Relaxed structures from a DFT study of these cases:
- W on Ga's site with added H near the interface of amorphous HfO2 on amorphous InGa3Zn2O8
- W on Ga's site near the interface of amorphous HfO2 on amorphous InGa3Zn2O8

They can include metastable forms and reference structures, such as a clean host or a free molecule. Learned potentials proposed many of the starting structures, and made any amorphous part.

A periodic cell (Ga29HHf40In10O160WZn20, charge +3, net moment 1 μB), relaxed in r2SCAN:
261
Lattice="11 0 0 0 11 0 0 0 25.96" pbc="T T T"
O 6.275 8.435 0.001
Ga 0.865 4.91 0.153
O 0.642 1.463 0.519
Ga 1.81 9.425 0.576
O 4.382 10.977 0.654
O 4.524 5.751 0.787
O 10.285 5.88 0.935
O 0.453 8.184 0.87
O 3.424 8.483 0.923
Zn 4.859 1.873 0.973
In 9.731 2.447 1.076
O 7.743 9.976 1.305
O 1.841 5.628 1.608
Zn 7.322 0.848 1.743
O 7.206 5.855 1.721
Zn 7.126 7.983 1.757
In 9.817 9.818 1.862
O 1.061 10.426 1.971
O 3.235 2.009 2.126
O 6.258 2.655 2.138
Zn 5.707 4.592 2.078
Ga 4.548 9.803 2.107
Ga 1.458 1.347 2.224
Zn 2.703 3.89 2.318
Ga 0.501 6.845 2.261
O 9.051 7.791 2.359
O 9.366 0.886 2.495
O 8.974 3.724 2.544
Ga 8.934 5.61 2.534
In 3.469 6.828 2.481
O 0.852 3.181 2.601
O 5.299 8.115 2.804
O 5.823 0.084 3.014
O 1.705 7.89 3.196
O 4.101 4.817 3.36
O 3.376 10.197 3.482
Zn 7.592 2.915 3.598
O 10.631 5.847 3.565
Zn 4.1 1.051 3.707
Ga 1.518 9.707 3.73
Ga 0.306 4.191 4.048
O 10.327 9.648 4.037
O 1.179 0.783 4.09
O 8.23 6.024 4.297
In 10.101 0.844 4.532
In 9.116 7.917 4.522
Ga 6.786 10.656 4.505
Ga 5.545 7.871 4.648
O 7.171 8.889 4.717
O 3.63 6.961 4.756
O 8.064 0.96 4.994
O 10.328 3.046 5.121
O 6.664 3.542 5.104
O 3.631 2.063 5.221
O 1.713 4.836 5.191
Ga 3.586 5.087 5.17
Ga 7.287 5.17 5.575
O 1.67 9.396 5.597
O 5.938 6.399 5.652
O 5.876 0.278 5.99
In 1.923 1.204 6.035
Ga 2.885 8.123 5.971
Zn 5.122 2.817 6.133
O 4.662 8.738 6.27
O 9.907 7.728 6.48
O 10.825 0.305 6.561
Zn -0.001 9.314 6.614
Zn 1.095 5.821 6.733
Ga 7.5 1.087 6.812
O 4.187 4.468 6.808
Ga 10.457 3.381 6.928
Ga 4.764 10.384 7.125
O 7.993 5.199 7.301
Zn 5.765 7.289 7.31
O 3.046 0.009 7.402
O 1.066 2.575 7.377
O 2.098 7.289 7.43
O 6.332 2.289 7.597
O 9.111 2.275 7.631
O 10.6 5.097 7.614
Ga 9.171 6.599 7.78
O 8.35 10.73 7.843
Ga 9.981 0.593 8.246
O 7.429 7.684 8.258
O 5.786 10.396 8.64
In 7.657 3.584 8.659
Ga 4.277 4.567 8.713
O 4.608 6.667 8.676
O 0.286 9.825 8.68
Ga 2.161 10.213 8.834
Ga 7.416 9.432 8.904
Zn 1.934 2.496 8.998
Zn 5.486 1.454 9.241
O 3.87 2.74 9.188
Ga 2.818 7.219 9.202
O 3.483 9.046 9.346
O 9.847 7.065 9.49
O 5.997 4.574 9.605
H 0.334 5.214 9.555
O 2.741 5.341 9.587
O 2.01 0.598 9.992
Ga 10.627 8.671 10.046
O 9.963 1.032 10.124
O 7.214 1.946 10.107
In 6.157 6.622 10.094
O 8.783 9.515 10.336
O 8.822 4.176 10.353
O 1.41 7.862 10.392
O 0.306 5.253 10.53
O 6.31 8.741 10.536
Ga 4.714 9.759 10.626
O 1.324 2.962 10.797
O 4.866 0.558 10.87
Ga 8.264 0.719 11.016
Zn 0.585 0.203 11.146
Ga 2.074 4.697 11.211
W 9.505 5.845 11.182
In 3.337 1.835 11.273
O 7.935 6.711 11.261
Zn 7.295 3.332 11.577
In 10.344 2.788 11.655
Ga 7.727 8.85 11.815
O 3.564 3.799 11.911
O 5.03 6.53 11.857
O 0.056 9.435 11.878
Ga 1.264 7.874 12.251
O 4.194 9.125 12.288
O 7.406 10.644 12.311
O 8.404 1.941 12.496
O 10.587 6.909 12.503
O 9.713 4.571 12.628
Ga 4.8 4.912 12.55
O 2.073 6.091 12.696
O 10.955 1.079 12.759
O 2.722 0.827 12.985
O 6.338 4.036 13.026
Zn 5.502 7.95 13.138
O 0.984 3.542 13.376
O 7.454 8.037 13.432
Zn 10.299 10.318 13.461
Zn 3.355 10.097 13.616
Hf 0.332 5.365 13.761
O 1.908 8.378 13.999
Hf 7.282 0.794 14.083
Hf 1.396 1.741 14.15
O 4.314 5.172 14.408
Zn 8.221 6.721 14.638
Hf 3.136 6.848 14.73
O 8.841 10.67 14.694
O 5.561 1.957 14.762
O 4.846 7.888 14.972
Hf 5.759 3.946 15.078
O 9.85 5.613 15.122
O 0.499 10.869 15.083
O 6.034 10.553 15.242
O 8.311 2.157 15.323
O 1.573 5.636 15.38
O 3.191 10.4 15.504
O 2.818 2.246 15.551
O 7.37 5.032 15.554
O 0.052 2.35 15.666
Hf 9.183 3.9 16.026
Hf 9.817 0.818 16.089
Hf 4.509 0.837 16.168
Hf 1.462 9.434 16.203
O 7.811 7.676 16.288
Hf 6.107 8.843 16.43
O 2.627 7.621 16.613
O 10.89 7.953 16.662
O 5.439 4.011 17.053
O 10.981 4.222 17.122
Hf 1.775 2.995 17.165
Hf 0.848 6.24 17.234
O 10.142 10.349 17.458
O 5.912 1.23 17.582
O 5.405 7.223 17.617
O 9.461 1.885 17.838
O 8.448 4.323 17.766
Hf 6.821 5.697 17.827
Hf 9.091 8.448 17.755
O 7.463 9.707 17.835
O 4.849 9.796 17.798
O 3.46 1.893 17.918
O 2.077 10.062 17.911
O 2.248 4.801 18.07
O 0.973 1.76 18.496
Hf 3.651 8.105 18.466
Hf 5.255 2.87 18.799
O 8.226 6.848 18.765
Hf 10.106 3.675 19.007
O 10.781 5.763 18.982
O 1.643 7.477 18.967
Hf 10.089 0.444 19.206
Hf 6.423 10.994 19.201
Hf 2.687 0.497 19.345
O 6.083 4.808 19.442
O 10.139 8.434 19.524
O 3.818 6.503 19.734
O 6.912 2.121 19.765
O 4.637 0.945 19.977
Hf 1.804 5.607 20.022
O 3.265 9.455 20.073
O 8.377 10.819 20.065
O 0.761 10.812 20.187
O 8.886 4.537 20.324
O 9.897 2.076 20.445
O 4.192 3.468 20.448
O 0.769 3.866 20.357
Hf 9.466 6.524 20.513
Hf 0.935 8.792 20.536
O 6.134 9.766 20.874
O 2.372 1.598 21.117
Hf 4.764 5.352 21.215
Hf 7.574 3.28 21.289
O 0.434 6.805 21.303
O 8.056 7.713 21.343
Hf 0.564 2.234 21.584
O 2.676 5.601 21.815
Hf 8.077 9.66 21.786
Hf 4.38 9.068 21.884
O 10.279 9.453 21.917
Hf 4.216 2.037 22.021
O 6.657 4.939 22.004
O 5.29 7.205 22.046
O 2.296 8.472 22.126
O 6.233 2.162 22.491
O 9.148 5.776 22.538
O 4.256 10.986 22.526
O 8.73 2.814 22.886
O 4.271 3.994 22.916
Hf 7.23 6.727 22.996
Hf 1.663 6.814 23.123
O 0.541 3.454 23.153
O 0.433 0.942 23.277
O 7.12 8.78 23.446
O 8.665 10.785 23.447
Hf 10.641 10.161 23.731
Hf 9.711 4.348 23.827
O 3.196 1.754 24.017
O 0.394 8.26 24.012
O 4.233 8.94 24.035
Hf 7.127 2.228 24.4
O 0.301 5.823 24.487
O 5.788 5.982 24.5
O 3.103 6.365 24.455
Hf 3.961 10.89 24.571
O 6.1 0.354 24.671
Hf 1.31 2.163 24.734
Hf 4.168 4.498 24.801
O 8.412 6.767 24.788
O 8.063 3.99 24.994
O 1.937 10.441 25.022
Hf 7.501 9.971 25.137
O 5.464 3.03 25.4
Hf 10.187 7.398 25.398
Hf 4.625 7.486 25.397
O 10.691 3.526 25.529
O 2.356 3.829 25.548
O 9.594 9.457 25.46
Zn 7.247 5.514 25.816
O 8.224 1.329 25.887

A periodic cell (Ga29HHf40In10O160WZn20, charge +3, net moment 1 μB), relaxed in r2SCAN:
261
Lattice="11 0 0 0 11 0 0 0 25.96" pbc="T T T"
O 6.273 8.43 0.001
Ga 0.863 4.907 0.154
O 0.64 1.465 0.522
Ga 1.811 9.421 0.576
O 4.386 10.978 0.655
O 4.521 5.747 0.8
O 10.279 5.874 0.933
O 0.461 8.174 0.859
O 3.425 8.482 0.931
Zn 4.855 1.876 0.975
In 9.725 2.447 1.074
O 7.736 9.977 1.303
O 1.838 5.629 1.606
Zn 7.314 0.848 1.742
O 7.198 5.851 1.729
Zn 7.125 7.982 1.758
In 9.812 9.82 1.857
O 1.052 10.422 1.965
O 3.232 2.012 2.127
O 6.247 2.66 2.147
Zn 5.691 4.594 2.102
Ga 4.554 9.804 2.107
Ga 1.456 1.35 2.224
Zn 2.701 3.894 2.329
Ga 0.498 6.844 2.252
O 9.051 7.794 2.346
O 9.364 0.884 2.491
O 8.971 3.719 2.549
Ga 8.925 5.603 2.531
In 3.465 6.832 2.497
O 0.852 3.189 2.607
O 5.305 8.119 2.811
O 5.825 0.082 3.022
O 1.692 7.887 3.202
O 4.069 4.829 3.392
O 3.372 10.201 3.471
Zn 7.593 2.898 3.606
O 10.616 5.857 3.559
Zn 4.099 1.053 3.708
Ga 1.518 9.708 3.72
Ga 0.3 4.202 4.05
O 10.326 9.642 4.039
O 1.174 0.783 4.08
O 8.229 6.03 4.301
In 10.101 0.853 4.527
In 9.142 7.905 4.51
Ga 6.799 10.656 4.508
Ga 5.56 7.879 4.652
O 7.199 8.891 4.72
O 3.629 6.989 4.767
O 8.062 0.985 4.976
O 10.338 3.052 5.127
O 6.658 3.547 5.1
O 3.618 2.045 5.231
O 1.645 4.922 5.215
Ga 3.521 5.125 5.203
Ga 7.276 5.173 5.573
O 1.692 9.432 5.59
O 5.938 6.408 5.655
O 5.893 0.286 5.991
In 1.92 1.161 6.037
Ga 2.912 8.163 5.986
Zn 5.11 2.831 6.121
O 4.691 8.755 6.273
O 10.077 7.606 6.443
O 10.809 0.285 6.542
Zn 0.852 6.083 6.588
Zn 0.024 9.313 6.616
Ga 7.51 1.118 6.802
O 4.178 4.471 6.802
Ga 10.487 3.404 6.932
Ga 4.785 10.399 7.132
O 7.972 5.213 7.304
Zn 5.805 7.297 7.317
O 3.061 0.003 7.417
O 1.033 2.501 7.401
O 2.082 7.341 7.423
O 6.327 2.305 7.591
O 9.114 2.296 7.614
O 10.595 5.104 7.639
Ga 9.159 6.602 7.79
O 8.361 10.757 7.83
Ga 9.992 0.627 8.23
O 7.502 7.739 8.168
In 7.659 3.592 8.655
Ga 4.271 4.568 8.7
O 4.622 6.679 8.659
O 0.297 9.829 8.672
O 5.802 10.404 8.65
Ga 2.175 10.206 8.848
Ga 7.44 9.45 8.883
Zn 1.94 2.497 8.998
Zn 5.489 1.47 9.238
O 3.868 2.745 9.186
Ga 2.815 7.222 9.182
O 3.498 9.043 9.359
H 0.329 5.216 9.526
O 9.847 7.085 9.491
O 5.988 4.571 9.606
O 2.769 5.36 9.602
O 2.016 0.594 10.002
Ga 10.637 8.683 10.042
O 9.969 1.041 10.116
O 7.221 1.947 10.1
In 6.11 6.604 10.132
O 8.823 4.168 10.349
O 8.784 9.538 10.33
O 1.414 7.871 10.386
O 0.307 5.258 10.504
O 6.324 8.717 10.506
Ga 4.741 9.767 10.617
O 1.324 2.966 10.797
O 4.874 0.568 10.864
Ga 8.265 0.709 11.005
Zn 0.585 0.204 11.145
Ga 2.074 4.7 11.202
W 9.508 5.841 11.166
O 7.926 6.69 11.233
In 3.337 1.83 11.277
In 10.341 2.781 11.643
Zn 7.293 3.323 11.576
Ga 7.728 8.845 11.797
O 3.557 3.793 11.914
O 5.008 6.528 11.896
O 0.052 9.433 11.874
Ga 1.261 7.866 12.242
O 4.247 9.149 12.292
O 7.395 10.635 12.302
O 8.4 1.928 12.491
O 10.586 6.905 12.491
O 9.719 4.567 12.613
Ga 4.79 4.897 12.568
O 2.066 6.08 12.688
O 10.951 1.077 12.758
O 2.718 0.819 12.986
O 6.336 4.028 13.029
Zn 5.52 7.959 13.156
O 0.98 3.534 13.387
O 7.473 8.024 13.413
Zn 10.295 10.313 13.458
Zn 3.357 10.09 13.609
Hf 0.33 5.358 13.755
O 1.925 8.374 13.98
Hf 7.278 0.785 14.075
Hf 1.392 1.731 14.15
O 4.308 5.155 14.423
Zn 8.224 6.715 14.635
Hf 3.139 6.842 14.728
O 8.837 10.665 14.689
O 5.559 1.948 14.763
O 4.852 7.875 14.981
Hf 5.762 3.934 15.084
O 9.845 5.603 15.113
O 0.493 10.857 15.082
O 6.033 10.544 15.243
O 8.307 2.153 15.319
O 1.568 5.641 15.375
O 3.191 10.39 15.502
O 2.815 2.234 15.553
O 7.368 5.029 15.56
O 0.053 2.337 15.673
Hf 9.182 3.894 16.025
Hf 9.811 0.81 16.088
Hf 4.506 0.829 16.168
Hf 1.465 9.43 16.203
O 7.815 7.681 16.279
Hf 6.107 8.838 16.436
O 2.629 7.617 16.611
O 10.891 7.948 16.661
O 5.439 4.002 17.059
O 10.979 4.218 17.118
Hf 1.771 2.986 17.164
Hf 0.849 6.235 17.233
O 10.134 10.344 17.459
O 5.907 1.222 17.584
O 5.408 7.216 17.623
O 9.458 1.879 17.837
O 8.448 4.315 17.766
Hf 6.818 5.686 17.832
Hf 9.09 8.443 17.753
O 7.46 9.699 17.842
O 4.845 9.788 17.802
O 3.455 1.886 17.921
O 2.071 10.063 17.91
O 2.246 4.794 18.068
O 0.968 1.758 18.502
Hf 3.652 8.096 18.468
Hf 5.25 2.861 18.802
O 8.225 6.841 18.762
Hf 10.105 3.67 19.007
O 10.781 5.757 18.982
O 1.643 7.471 18.966
Hf 10.085 0.439 19.207
Hf 6.42 10.987 19.204
Hf 2.682 0.492 19.347
O 6.084 4.797 19.448
O 10.137 8.427 19.524
O 3.817 6.494 19.735
O 6.909 2.113 19.766
O 4.633 0.939 19.98
Hf 1.802 5.601 20.022
O 3.26 9.448 20.074
O 8.373 10.814 20.068
O 0.757 10.806 20.187
O 8.885 4.532 20.323
O 9.892 2.072 20.445
O 4.187 3.463 20.45
O 0.767 3.861 20.359
Hf 9.464 6.519 20.512
Hf 0.933 8.787 20.536
O 6.13 9.76 20.877
O 2.367 1.592 21.119
Hf 4.761 5.346 21.22
Hf 7.571 3.277 21.287
O 0.432 6.8 21.302
O 8.051 7.706 21.343
Hf 0.56 2.229 21.585
O 2.673 5.597 21.817
Hf 8.074 9.653 21.787
Hf 4.376 9.062 21.888
O 10.275 9.449 21.916
Hf 4.212 2.032 22.023
O 6.654 4.934 22.009
O 5.286 7.2 22.049
O 2.293 8.468 22.128
O 6.228 2.158 22.489
O 9.146 5.772 22.537
O 4.252 10.98 22.528
O 8.725 2.812 22.887
O 4.267 3.99 22.919
Hf 7.227 6.721 22.998
Hf 1.66 6.81 23.125
O 0.536 3.45 23.154
O 0.43 0.937 23.279
O 7.12 8.773 23.448
O 8.662 10.78 23.447
Hf 10.637 10.156 23.73
Hf 9.706 4.346 23.829
O 3.193 1.749 24.018
O 0.386 8.254 24.009
O 4.232 8.935 24.039
Hf 7.122 2.225 24.399
O 0.297 5.819 24.487
O 5.782 5.976 24.506
O 3.1 6.362 24.459
Hf 3.959 10.887 24.573
O 6.098 0.351 24.666
Hf 1.307 2.161 24.734
Hf 4.166 4.495 24.803
O 8.407 6.755 24.789
O 8.06 3.986 24.998
O 1.936 10.438 25.023
Hf 7.497 9.967 25.137
O 5.461 3.026 25.399
Hf 10.181 7.394 25.398
Hf 4.62 7.481 25.405
O 10.688 3.523 25.528
O 2.352 3.826 25.546
O 9.591 9.454 25.462
Zn 7.239 5.506 25.823
O 8.218 1.328 25.889

A periodic cell (Ga29HHf40In10O160WZn20, charge +3, net moment 1 μB), relaxed in r2SCAN:
261
Lattice="11 0 0 0 11 0 0 0 25.96" pbc="T T T"
Ga 0.896 4.837 0.217
O 0.626 1.312 0.348
Ga 1.843 9.341 0.539
O 4.312 10.983 0.65
O 4.54 5.732 0.724
O 0.618 7.995 0.786
O 3.486 8.455 0.901
Zn 4.779 1.886 0.984
O 10.298 5.821 0.953
In 9.717 2.451 1.065
O 7.712 9.947 1.334
Zn 7.287 0.845 1.727
O 1.857 5.504 1.704
O 7.207 5.873 1.716
Zn 7.115 7.967 1.768
In 9.803 9.84 1.817
O 1.042 10.358 1.909
Ga 1.403 1.302 2.09
O 6.231 2.623 2.141
Zn 5.728 4.577 2.064
Ga 4.525 9.772 2.082
O 3.162 2.02 2.158
Ga 0.523 6.777 2.278
O 9.087 7.783 2.314
O 0.595 3.041 2.352
In 3.478 6.772 2.448
O 9.335 0.879 2.455
Ga 8.917 5.603 2.536
O 8.915 3.722 2.563
Zn 2.644 3.832 2.685
O 5.259 8.074 2.828
O 5.787 0.059 2.99
O 1.708 7.872 3.175
O 4.256 4.887 3.361
O 3.357 10.162 3.46
Zn 7.556 2.875 3.616
O 10.604 5.797 3.568
Zn 4.058 1.009 3.675
Ga 1.509 9.694 3.699
Ga 0.169 4.062 3.864
O 1.182 0.783 4.035
O 10.316 9.675 3.983
O 8.192 6.052 4.314
In 9.075 7.967 4.447
In 10.094 0.823 4.472
Ga 6.764 10.665 4.476
O 1.902 4.236 4.573
Ga 5.5 7.875 4.66
O 7.121 8.898 4.693
O 3.482 6.893 4.833
O 8.039 0.992 4.941
O 10.242 2.965 5.027
Ga 3.476 5.042 5.12
O 6.668 3.518 5.156
O 3.72 1.965 5.252
Ga 7.222 5.181 5.564
O 1.632 9.412 5.575
O 5.873 6.409 5.677
O 5.902 0.273 5.995
In 1.907 1.317 5.973
Ga 2.765 8.085 5.999
Zn 5.092 2.882 6.16
O 4.575 8.734 6.272
O 9.734 7.956 6.411
O 10.807 0.394 6.561
Zn 10.993 9.394 6.604
Ga 7.471 1.18 6.748
Ga 10.435 3.403 6.788
O 4.062 4.504 6.806
Ga 4.732 10.412 7.072
O 10.482 5.169 7.223
O 1.075 2.717 7.304
O 7.898 5.203 7.333
Zn 5.575 7.273 7.324
O 3.049 0.093 7.392
Ga 9.079 6.644 7.513
O 6.323 2.34 7.629
O 2.056 7.484 7.598
O 9.106 2.383 7.67
O 8.308 10.826 7.792
Zn 1.015 5.899 7.916
O 7.35 7.691 8.106
Ga 9.94 0.663 8.23
O 5.738 10.355 8.622
Ga 4.186 4.645 8.687
Ga 7.43 9.437 8.733
O 0.387 9.917 8.66
In 7.678 3.635 8.779
O 4.492 6.669 8.815
O 10.343 7.101 8.939
Ga 2.204 10.41 8.866
Zn 1.753 2.639 9.023
Zn 5.485 1.518 9.185
O 3.745 2.877 9.186
Ga 2.797 7.42 9.343
O 2.304 5.492 9.446
O 5.946 4.605 9.521
H 10.16 6.462 9.642
O 3.402 9.193 9.58
O 1.959 0.808 10.009
In 6.291 6.617 9.991
Ga 10.719 8.753 9.962
O 9.914 1.008 10.107
O 8.905 9.34 10.054
O 7.192 2.061 10.172
O 6.423 8.746 10.447
O 8.367 6.639 10.502
O 1.305 7.81 10.565
Ga 4.861 9.859 10.617
O 0.998 3.223 10.703
O 4.868 0.682 10.787
Ga 8.303 0.897 11.047
O 8.643 4.252 11.038
Zn 0.531 0.358 11.158
In 3.365 2.032 11.212
Ga 1.721 4.911 11.164
Ga 7.916 8.914 11.579
O 3.287 4.06 11.732
O 10.855 5.274 11.727
Zn 7.098 3.328 11.799
O 5.281 6.46 11.808
O 10.954 9.51 11.848
In 10.286 3.015 11.983
W 9.046 6.024 12.054
O 7.716 10.603 12.279
Ga 1.068 7.992 12.431
O 4.619 9.279 12.361
Ga 4.655 4.936 12.504
O 8.369 1.979 12.616
O 0.028 1.176 12.824
O 1.957 6.261 12.79
O 7.858 7.535 12.835
O 2.862 0.941 12.878
O 5.775 3.608 13.066
Zn 5.742 7.846 13.073
O 10.383 7.206 13.245
Zn 10.193 10.438 13.415
Zn 3.518 10.195 13.542
O 9.196 4.763 13.551
O 0.781 3.425 13.674
Hf 0.378 5.318 13.932
O 2.041 8.613 13.939
Hf 7.378 0.843 14.174
Hf 1.608 1.573 14.286
O 4.183 5.314 14.275
Hf 3.154 7.001 14.665
O 4.987 7.888 14.839
O 8.834 10.675 14.816
O 5.746 1.846 15.018
Zn 9.511 7.598 14.966
O 0.397 10.715 14.951
Hf 5.073 3.737 15.2
O 6.114 10.434 15.184
O 8.571 2.199 15.299
O 2.989 10.861 15.328
O 3.109 2.771 15.436
O 1.714 5.707 15.361
Hf 8.681 4.214 15.628
O 6.868 4.916 15.563
O 10.129 5.754 15.612
O 0.687 1.831 16.077
O 8.033 7.939 16.068
Hf 9.934 0.857 16.169
Hf 1.484 9.488 16.175
Hf 4.697 0.564 16.334
Hf 6.169 8.726 16.353
O 2.696 7.792 16.511
O 10.887 8.051 16.54
O 0.095 4.021 17.06
Hf 0.674 6.102 17.11
Hf 1.926 2.982 17.246
O 5.192 3.931 17.185
O 4.707 9.749 17.408
O 5.434 7.175 17.539
O 10.082 10.363 17.529
O 8.42 4.329 17.571
O 6.047 1.129 17.724
Hf 6.714 5.554 17.829
O 3.526 1.712 17.869
O 9.516 1.822 17.914
Hf 9.02 8.504 17.852
O 2.07 10.137 17.877
O 2.223 4.896 18.015
O 7.329 9.595 18.003
Hf 3.631 8.082 18.415
O 1.08 1.798 18.732
O 8.144 6.819 18.65
Hf 10.078 3.635 18.835
Hf 5.277 2.77 18.888
O 10.704 5.767 18.857
O 1.639 7.526 18.942
Hf 10.196 0.459 19.288
Hf 6.578 0.032 19.401
Hf 2.704 0.474 19.395
O 6.064 4.72 19.468
O 10.106 8.382 19.55
O 3.837 6.476 19.682
O 6.994 2.092 19.857
Hf 1.799 5.647 19.944
O 4.697 0.93 20.03
O 3.455 9.434 19.988
O 8.806 4.492 20.137
O 0.843 10.715 20.208
O 8.495 10.788 20.154
O 0.719 3.947 20.28
O 4.157 3.421 20.449
Hf 9.433 6.425 20.433
O 9.886 2.099 20.493
Hf 0.891 8.721 20.564
O 6.237 9.777 21.012
O 2.394 1.592 21.165
Hf 4.748 5.308 21.203
O 0.399 6.743 21.262
O 8.095 7.654 21.325
Hf 7.69 3.267 21.351
Hf 0.602 2.354 21.534
O 2.671 5.565 21.752
Hf 4.418 9.026 21.861
Hf 8.193 9.589 21.869
O 6.644 4.879 21.994
O 5.337 7.168 22.013
O 10.341 9.431 21.955
Hf 4.232 2.01 22.06
O 2.329 8.397 22.06
O 9.131 5.595 22.39
O 6.255 2.137 22.509
O 4.228 10.943 22.51
O 4.267 3.979 22.916
Hf 7.271 6.638 22.947
O 8.721 2.807 23.012
O 0.502 3.508 23.131
Hf 1.668 6.739 23.099
O 0.464 0.947 23.211
O 7.31 8.661 23.526
O 8.751 10.739 23.511
Hf 10.748 10.157 23.779
Hf 9.657 4.407 23.937
O 3.203 1.708 24.028
O 0.379 8.189 23.963
O 4.308 8.902 23.996
Hf 7.119 2.18 24.427
O 3.147 6.356 24.395
O 0.354 5.782 24.52
O 5.848 5.952 24.474
Hf 3.949 10.841 24.55
O 6.092 0.28 24.654
Hf 1.288 2.188 24.659
O 8.579 6.429 24.678
Hf 4.167 4.475 24.814
O 1.929 10.274 24.929
O 8.076 3.864 25.169
Hf 7.542 9.97 25.168
O 5.442 2.988 25.406
Hf 10.235 7.349 25.403
Hf 4.683 7.45 25.358
O 10.712 3.489 25.529
O 2.36 3.817 25.492
O 9.66 9.399 25.532
Zn 7.24 5.458 25.824
O 8.211 1.21 25.881
O 6.337 8.382 25.947
